Relaxed structures from a DFT study of In on Hf's site near the interface of amorphous HfO2 on amorphous InGaZn4O7

They can include metastable forms and reference structures, such as a clean host or a free molecule. Learned potentials proposed many of the starting structures, and made any amorphous part.

A periodic cell (Ga22Hf79In23O314Zn88, charge -1), relaxed in HSE06:
526
Lattice="11 11 0 -11 11 0 0 0 26.5684" pbc="T T T"
O -6.604 8.612 0.119
O 4.387 8.616 0.139
O -0.055 7.111 0.547
O -0.049 18.113 0.546
O 2.951 17.48 0.647
O 2.942 6.486 0.66
In 1.464 2.512 0.841
In 1.469 13.514 0.846
O -4.221 8.962 0.903
O 6.773 8.959 0.912
O -1.281 9.495 0.878
O -1.286 20.494 0.876
Zn 0.159 21.783 1.046
Zn -3.659 7.095 1.096
Zn 0.166 10.784 1.05
Zn -3.654 18.093 1.105
O -4.833 5.54 1.315
O -4.835 16.541 1.32
Zn -8.138 8.373 1.415
Zn 2.86 8.371 1.449
Zn -5.087 12.782 1.407
Zn 5.902 12.784 1.419
O 1.283 4.471 1.46
O -9.137 9.965 1.495
O 1.862 9.966 1.513
O -5.84 10.972 1.5
O 5.16 10.972 1.512
O 1.294 15.477 1.463
In -3.011 10.502 1.563
In 7.982 10.5 1.567
O -0.134 1.579 2.02
Zn 4.423 6.041 1.97
O -0.129 12.584 2.02
Zn 4.419 17.028 1.961
Zn -0.832 7.917 2.177
Zn -7.677 11.07 2.156
Zn 3.322 11.072 2.168
Zn -0.83 18.918 2.179
O -3.17 12.422 2.284
O 7.823 12.423 2.284
Zn 5.535 9.142 2.494
Zn -5.462 9.157 2.481
O -8.373 12.871 2.462
O 2.627 12.876 2.473
O -5.584 14.206 2.59
O 5.402 14.222 2.588
O -2.108 4.111 2.694
Zn -4.087 4.365 2.703
O -2.105 15.118 2.69
Zn -4.085 15.366 2.704
Ga -1.697 2.351 2.767
O -2.57 7.233 2.778
Ga -1.693 13.358 2.762
O -2.565 18.236 2.783
O -6.763 7.817 2.859
O 4.229 7.811 2.888
Zn 1.481 5.175 3.199
Zn 1.482 16.176 3.208
O 3.462 5.415 3.602
O 7.048 9.949 3.57
O -3.955 9.955 3.566
O 3.463 16.432 3.616
Zn 0.991 1.845 3.711
O 0.116 6.502 3.662
Zn 0.991 12.853 3.72
In -7.257 14.212 3.721
In 3.743 14.213 3.737
O 0.121 17.502 3.664
O -0.747 9.168 3.922
O -0.733 20.169 3.919
O -7.016 10.585 4.01
O 3.975 10.596 4.024
In -1.957 5.697 4.123
In -1.956 16.701 4.126
O 1.731 3.528 4.423
Zn -2.793 8.658 4.402
Zn 8.216 8.671 4.427
Zn -5.22 11.23 4.395
Zn 5.779 11.201 4.412
O 1.737 14.537 4.436
O -1.038 1.874 4.504
O -1.036 12.883 4.499
O -3.911 4.88 4.626
Ga 3.61 7.037 4.615
O 2.184 8.357 4.586
O -3.91 15.883 4.624
Ga 3.643 18.074 4.574
O 2.196 19.351 4.6
Zn -0.865 10.945 4.72
Zn 10.142 10.937 4.735
Ga 0.401 7.95 4.774
Ga 0.406 18.948 4.776
O -5.987 13.084 5.04
O 5.022 13.078 5.044
O -9.722 11.309 5.095
O 1.27 11.307 5.097
Ga -8.261 10.038 5.174
Ga 2.73 10.033 5.176
Zn -4.634 14.372 5.5
Zn 6.369 14.367 5.501
O -2.719 7.193 5.663
O -5.945 7.401 5.697
O 5.04 7.387 5.715
O -2.72 18.192 5.668
Zn 1.047 4.686 5.895
O -0.959 4.96 5.859
Zn 1.043 15.685 5.918
O -0.959 15.959 5.86
Zn -1.433 3.059 6.099
Zn -4.477 6.15 6.087
O -2.107 10.442 6.114
O 8.899 10.412 6.118
Zn -1.432 14.062 6.099
Zn -4.476 17.154 6.084
O 2.381 6.092 6.22
O 2.359 17.083 6.303
O 6.002 10.835 6.399
O -4.991 10.871 6.385
Ga 1.19 1.359 6.645
O 0.086 7.941 6.579
O 0.073 18.935 6.574
Ga 1.192 12.344 6.656
O -3.231 13.436 6.74
O 7.77 13.418 6.738
Zn -5.648 9.001 6.758
Zn 5.315 8.955 6.839
Zn -6.327 12.334 6.779
Zn 4.681 12.308 6.775
O 0.47 3.004 6.917
O -7.69 9.527 6.884
O 3.273 9.499 6.894
Ga -3.32 11.53 6.95
Ga 7.679 11.5 6.945
O 0.467 13.988 6.925
O -5.644 15.513 6.89
O 5.36 15.522 6.898
In -1.539 6.575 7.317
Zn -0.826 9.578 7.343
In -1.542 17.576 7.326
O -8.148 12.144 7.403
O 2.861 12.122 7.399
Zn -0.808 20.571 7.384
Zn 3.715 5.336 7.463
Zn 2.013 7.686 7.544
Zn 3.703 16.306 7.495
Zn 1.966 18.646 7.571
O 0.107 0.315 7.704
O 0.118 11.293 7.718
O -3.37 5.54 7.987
O -3.378 16.553 7.988
O 6.284 8.349 8.434
O -4.672 8.358 8.361
In -4.432 14.699 8.441
In 6.579 14.67 8.431
Ga -8.335 10.474 8.47
Ga 2.674 10.463 8.493
O 5.249 13.026 8.509
O -5.77 13.056 8.515
Zn 0.633 3.906 8.715
O -0.326 5.594 8.731
O -1.64 8.41 8.722
Zn 0.647 14.897 8.72
O -0.322 16.577 8.724
O 3.498 6.897 8.767
O -3.317 11.282 8.757
O 7.697 11.262 8.751
O -1.607 19.395 8.757
O 1.448 20.11 8.817
O 2.594 4.17 8.913
O 1.467 9.099 8.866
O 2.614 15.155 8.9
O 3.487 17.91 8.87
Zn -7.692 13.381 9.228
Zn 3.334 13.368 9.214
Ga 0.247 0.943 9.437
Ga 0.255 11.934 9.448
Zn -6.374 8.373 9.478
In -4.253 6.466 9.615
O -6.817 10.269 9.605
O 4.194 10.255 9.63
Zn 5.758 11.522 9.613
Zn -5.281 11.568 9.63
In -4.253 17.515 9.613
Zn 4.572 8.321 9.69
O -0.333 2.608 9.796
In -3.333 9.367 9.797
In 7.726 9.358 9.835
O -8.954 11.789 9.825
O 2.057 11.804 9.821
O -0.303 13.603 9.814
O 5.353 15.911 10.026
O -5.64 15.954 10.043
In -0.123 8.952 10.236
In -0.039 19.963 10.315
In 3.309 5.568 10.418
O -0.889 10.891 10.375
O 10.117 10.898 10.374
Zn -2.764 12.374 10.44
Zn 8.284 12.378 10.418
O -3.646 14.148 10.407
O 7.381 14.147 10.4
Ga -0.719 5.94 10.467
In 3.302 16.519 10.454
Ga -0.713 16.944 10.457
O -2.564 6.125 10.883
O -4.942 7.983 10.854
O 6.238 8.06 10.943
O -2.557 17.133 10.866
O 4.08 13.121 11.047
O 0.559 18.125 11.04
O 0.484 7.181 11.063
O -4.118 11.004 11.094
O 6.942 11.021 11.097
O -6.947 13.132 11.061
Zn -5.446 14.389 11.371
Zn 5.583 14.369 11.367
O -2.094 8.89 11.466
In 3.337 11.036 11.545
O -1.995 19.884 11.5
Zn -2.539 4.275 11.636
O 3.742 7.353 11.571
In -7.697 11.006 11.552
Zn -2.575 15.295 11.631
O -0.525 4.577 11.703
O -0.575 15.576 11.707
Zn -0.214 2.637 11.765
Zn -0.238 13.649 11.771
O -9.419 9.8 11.909
O 1.585 9.93 11.967
O 2.426 4.749 12.136
Zn 2.023 8.064 12.094
O 2.3 15.618 12.072
O 3.714 17.896 12.095
Zn -1.57 10.633 12.23
Zn 9.456 10.653 12.245
Zn 2.061 18.963 12.181
O -1.921 12.614 12.281
O 9.089 12.631 12.291
Zn -8.258 13.714 12.436
Zn 2.751 13.705 12.416
Zn -2.698 7.409 12.544
O -6.302 9.718 12.546
Zn -2.728 18.416 12.522
Ga -5.832 7.948 12.572
Ga 5.17 8.038 12.592
O 4.747 9.842 12.616
O 1.059 1.81 12.887
Zn -4.671 10.801 12.944
Zn 6.416 10.835 12.945
O 1.013 12.896 12.993
Zn 0.645 5.46 13.07
Zn 0.56 16.456 13.067
O -5.817 15.032 13.183
O 5.154 15.043 13.166
O -4.453 7.043 13.42
O 6.517 7.037 13.423
O -7.208 11.899 13.464
O 3.69 12.013 13.466
O -2.799 4.126 13.558
O -2.799 15.112 13.557
Zn 3.494 16.162 13.607
O 1.453 7.188 13.712
Zn -9.959 10.915 13.713
Zn 1.042 10.915 13.707
Zn 3.509 4.979 13.799
O -4.453 12.622 13.793
O 6.54 12.659 13.776
O 1.378 18.121 13.777
O -1.46 6.71 13.889
O -0.802 9.995 13.87
Ga -2.735 13.283 13.851
Ga 8.274 13.298 13.855
O -1.479 17.681 13.88
O -0.81 20.982 13.89
Zn -4.493 5.103 13.985
Zn -4.483 16.102 13.977
Zn -0.233 8.144 14.293
O -3.847 9.609 14.286
O 7.164 9.6 14.281
Zn -0.267 19.133 14.318
O 3.003 3.17 14.39
O 2.962 14.262 14.421
O -0.027 4.378 14.618
O 4.495 8.184 14.624
Zn -6.927 10.252 14.612
Zn 4.073 10.317 14.594
O -0.064 15.3 14.649
O -6.478 8.214 14.731
Hf -6.196 13.223 14.707
Hf 4.808 13.277 14.674
O -8.809 9.703 14.862
O 2.198 9.779 14.918
In 1.08 2.709 15.027
Hf 1.149 13.735 14.995
O -1.712 12.536 15.179
O 9.261 12.522 15.182
Hf -1.685 5.284 15.339
Hf -1.722 16.283 15.348
Hf 2.572 7.747 15.393
Hf -2.266 10.343 15.369
Hf 8.733 10.341 15.377
O 3.115 16.784 15.439
Hf 2.563 18.735 15.428
O 3.085 5.792 15.496
Hf -4.495 7.859 15.527
Hf 6.508 7.853 15.515
O -10.059 11.789 15.547
O -3.726 5.917 15.618
O 0.966 11.902 15.612
O -3.734 16.905 15.618
O 4.769 11.722 16.006
O 5.123 14.798 16.035
O 0.635 7.949 16.116
O -2.537 8.377 16.12
O -6.232 11.693 16.052
O -5.895 14.79 16.054
O -2.55 19.349 16.117
O -2.781 3.793 16.235
O -2.8 14.78 16.238
O 0.626 18.973 16.154
O -0.743 10.018 16.602
O -3.456 11.463 16.57
O 7.526 11.468 16.562
O -0.793 21.004 16.653
Hf -9.721 10.301 16.84
O 1.84 14.343 16.827
O 1.852 3.361 16.905
Hf 1.309 10.302 16.863
O -5.621 6.567 17.023
O 5.389 6.585 17.012
O -5.128 9.102 17.02
O 5.824 9.122 16.958
O -1.179 6.052 17.142
Hf 3.402 15.656 17.11
O -1.183 17.037 17.136
Hf 3.383 4.641 17.158
O -8.105 8.77 17.193
O 2.896 8.757 17.183
Hf -2.261 13.081 17.213
Hf 8.735 13.087 17.211
Hf -4.393 4.728 17.37
Hf -0.908 8.06 17.44
Hf -4.407 15.711 17.373
Hf -0.92 19.047 17.468
Hf -5.152 11.068 17.68
Hf 5.838 11.08 17.657
O -0.76 3.524 18.072
O -9.09 11.704 18.07
O 1.944 11.715 18.08
O -0.751 14.515 18.058
Hf -6.532 7.932 18.185
Hf 4.47 7.925 18.182
O -0.865 1.051 18.299
O -0.857 12.037 18.301
O -3.757 13.845 18.323
O 7.238 13.856 18.317
O 2.976 17.225 18.325
O 2.999 6.231 18.378
Hf 0.913 2.329 18.51
Hf 0.906 13.316 18.518
O -6.107 15.255 18.522
O 4.885 15.259 18.495
O 0.334 9.392 18.625
O -3.323 16.803 18.749
O 0.302 20.398 18.653
O -3.321 5.818 18.754
O -2.237 8.659 18.923
O -2.267 19.659 18.924
O -6.276 9.879 18.974
O 4.738 9.873 18.962
O -3.521 11.263 19.033
O 7.476 11.268 19.018
Hf -1.447 5.103 19.192
O -5.909 12.486 19.231
O 5.08 12.482 19.206
O 2.31 14.793 19.239
Hf -1.453 16.097 19.191
O 2.32 3.795 19.295
O 0.304 17.857 19.346
O 0.322 6.862 19.366
Hf -1.648 10.605 19.568
Hf 9.356 10.606 19.553
O -5.37 7.424 19.834
O 5.628 7.425 19.839
Hf 1.853 5.673 20.118
Hf -6.814 14.227 20.111
Hf 4.18 14.223 20.082
Hf 1.847 16.675 20.086
Hf -3.341 7.677 20.288
Hf 7.654 7.682 20.302
Hf -3.803 12.972 20.313
Hf 7.197 12.971 20.302
O -2.364 3.625 20.376
Hf 1.054 8.751 20.361
O -2.356 14.618 20.373
Hf 1.057 19.763 20.366
O 0.619 1.994 20.525
O 0.619 12.988 20.518
O -8.612 10.303 20.566
O 2.388 10.298 20.56
Hf -6.651 10.961 20.567
Hf 4.347 10.956 20.552
O 2.748 18.566 20.629
O -0.071 4.672 20.741
O 2.735 7.572 20.678
O -0.066 15.668 20.733
O 8.97 12.109 20.843
O -2.021 6.397 20.935
O -2.027 12.11 20.851
O -2.023 17.391 20.933
O -0.132 10.324 21.046
O -5.097 14.401 21.123
O 5.889 14.396 21.106
O -0.134 21.33 21.053
O 3.598 5.018 21.218
O -7.671 12.653 21.195
O 3.324 12.652 21.175
O 3.576 15.997 21.189
O -2.655 9.503 21.29
O 8.344 9.503 21.292
O -4.847 11.508 21.441
O 6.146 11.508 21.429
Hf -1.003 2.724 21.564
Hf -0.998 13.725 21.571
Hf -6.311 7.37 21.666
Hf 4.686 7.362 21.674
Hf -9.431 11.707 21.83
Hf 1.575 11.7 21.828
O -6.289 9.429 21.896
O 4.704 9.43 21.891
O -0.05 7.975 22.068
O -0.051 18.978 22.066
O -4.292 7.969 22.156
O 6.701 7.976 22.165
O 1.399 5.924 22.328
O 1.4 16.934 22.312
Hf -0.778 5.88 22.46
Hf -0.777 16.881 22.456
O -5.258 5.873 22.648
O 5.756 5.877 22.663
Hf -4.404 10.023 22.711
Hf 6.58 10.031 22.715
O -3.137 13.525 22.678
O 7.85 13.52 22.671
Hf -1.118 9.848 22.842
Hf -1.13 20.852 22.84
O -0.164 1.15 22.944
O -0.157 12.15 22.941
O 1.749 3.267 22.981
O -9.369 9.718 23.005
O 1.619 9.724 23.003
O 1.745 14.266 22.978
Hf -4.451 15.058 22.975
Hf 6.54 15.054 22.961
Hf 2.965 15.689 23.138
O -0.7 3.927 23.193
Hf 2.97 4.688 23.159
O -0.696 14.932 23.194
O -2.724 5.477 23.432
O 3.566 7.255 23.37
Hf 1.54 7.708 23.448
O -2.719 16.48 23.441
O 3.559 18.257 23.357
Hf 1.532 18.708 23.454
O -2.718 10.87 23.561
O 8.272 10.872 23.56
O -6.372 14.479 23.637
O 4.622 14.478 23.63
O -2.167 8.258 23.784
O -8.653 11.993 23.78
O 2.356 11.993 23.776
O -2.171 19.26 23.789
Hf -3.891 7.064 24.09
Hf -3.895 18.068 24.097
O -5.27 11.587 24.236
O 5.724 11.587 24.232
Hf 0.542 2.465 24.479
O -0.03 6.721 24.478
O -4.943 8.88 24.495
O 6.047 8.882 24.504
Hf 0.546 13.466 24.483
O -0.036 17.717 24.477
Hf -3.238 12.497 24.645
Hf 7.755 12.498 24.646
O -0.223 9.663 24.737
O -0.221 20.659 24.731
Hf -6.945 12.878 24.849
Hf 4.057 12.878 24.848
Zn -1.863 4.125 24.884
O 2.468 5.668 24.88
Zn -1.859 15.129 24.887
O 2.464 16.667 24.866
Hf -9.167 10.429 24.99
Hf 1.835 10.431 24.989
O -3.819 14.567 24.97
O 7.175 14.568 24.959
O -1.462 2.093 25.103
O -1.455 13.094 25.102
O -5.405 6.116 25.255
O 5.592 6.12 25.266
O 2.154 8.415 25.265
O 2.152 19.41 25.27
Hf -7.094 7.158 25.462
Hf 3.902 7.163 25.478
O 2.396 2.893 25.596
Hf -1.149 8.089 25.636
O 2.397 13.891 25.599
Hf -1.151 19.09 25.637
O -0.013 4.102 25.73
O -7.337 11.015 25.741
O 3.661 11.018 25.745
O -0.008 15.101 25.734
O -2.807 6.988 25.903
O -2.808 17.99 25.91
O 0.814 0.875 26.046
Hf -5.44 10.179 26.049
O 0.818 11.875 26.048
Hf 5.555 10.177 26.061
O -3.716 11.381 26.31
O 7.28 11.376 26.31
Zn -5.099 15.396 26.259
Zn 5.903 15.394 26.253
Hf 1.085 5.639 26.397
O -5.897 13.597 26.369
O 5.109 13.594 26.369
Hf 1.089 16.64 26.395
